Relaxed structures: AlGaSSe2

The Ga and Al atoms of AlGaSSe2 were arranged in different patterns on the sites that they share. All patterns used one cell of 10 atoms with 4 of these sites, and the atoms and the lattice relaxed.

AlGaSSe2 (Cc), relaxed in HSE06 (VASP):
{"group": "Cc", "cell": {"a": 6.792, "b": 11.409, "c": 6.793, "beta": 111.26}, "sites": [["Al", "4a", 0.2517, 0.0924, 0.499], ["Ga", "4a", 0.2496, 0.4058, 0.4989], ["S", "4a", 0.1375, 0.2475, 0.6135], ["Se", "4a", 0.1345, 0.4116, 0.1121], ["Se", "4a", 0.137, 0.0869, 0.1163]]}

AlGaSSe2 (Cc), relaxed in PBEsol (GPAW):
{"group": "Cc", "cell": {"a": 6.68, "b": 11.309, "c": 6.682, "beta": 110.48}, "sites": [["Al", "4a", 0.2507, 0.0931, 0.5002], ["Ga", "4a", 0.249, 0.4061, 0.4991], ["S", "4a", 0.1289, 0.2473, 0.6223], ["Se", "4a", 0.1394, 0.4049, 0.1066], ["Se", "4a", 0.1422, 0.0932, 0.1115]]}

AlGaSSe2 (Cm), Cm order with 71% unlike pairs, relaxed in HSE06 (VASP):
{"group": "Cm", "cell": {"a": 12.708, "b": 3.835, "c": 5.601, "beta": 116.15}, "sites": [["Al", "2a", 0.1527, 0, 0.1551], ["Ga", "2a", 0.3394, 0.5, 0.8428], ["S", "2a", 0.4972, 0.5, 0.7718], ["Se", "2a", 0.1581, 0.5, 0.4278], ["Se", "2a", 0.3335, 0, 0.1093]]}

AlGaSSe2 (Cm), Cm order with 71% unlike pairs, relaxed in PBEsol (GPAW):
{"group": "Cm", "cell": {"a": 12.567, "b": 3.811, "c": 5.484, "beta": 115.81}, "sites": [["Al", "2a", 0.1543, 0, 0.1542], ["Ga", "2a", 0.3415, 0.5, 0.8387], ["S", "2a", 0.4996, 0.5, 0.2421], ["Se", "2a", 0.154, 0.5, 0.8751], ["Se", "2a", 0.3421, 0, 0.5557]]}

AlGaSSe2 (started in Cm), Cm order with 71% unlike pairs, relaxed in r2SCAN (VASP):
10
Lattice="1.9152 5.698 2.7813 -1.9164 5.6981 -2.7806 -3.8307 0.0007 5.5635" pbc="T T T"
Al 0.004 1.749 0.006
Ga 0.005 9.581 0.011
Se -1.912 1.803 1.506
S -1.914 5.678 1.503
Se -1.911 9.524 1.54
Ga -1.91 3.883 2.793
Al -1.912 7.448 2.788
Se -3.826 3.826 4.322
Se -3.828 7.501 4.289
S -1.913 5.679 7.066

AlGaSSe2 (Cm), Cm order with 57% unlike pairs, relaxed in PBEsol (GPAW):
{"group": "Cm", "cell": {"a": 6.679, "b": 11.316, "c": 6.677, "beta": 110.44}, "sites": [["Al", "4b", 0.0037, 0.156, 0.0003], ["Ga", "4b", 0.0032, 0.3431, 0.501], ["S", "2a", 0.378, 0, 0.6243], ["S", "2a", 0.3846, 0.5, 0.1195], ["Se", "4b", 0.3925, 0.1574, 0.108], ["Se", "4b", 0.3959, 0.3457, 0.6113]]}

AlGaSSe2 (Cm), Cm order with 57% unlike pairs, relaxed in r2SCAN (VASP):
{"group": "Cm", "cell": {"a": 6.755, "b": 11.398, "c": 6.755, "beta": 110.93}, "sites": [["Al", "4b", 0.0044, 0.1565, 0.9999], ["Ga", "4b", 0.0037, 0.3434, 0.5004], ["S", "2a", 0.3853, 0, 0.617], ["S", "2a", 0.3907, 0.5, 0.1128], ["Se", "4b", 0.3887, 0.1623, 0.1122], ["Se", "4b", 0.3918, 0.34, 0.6151]]}
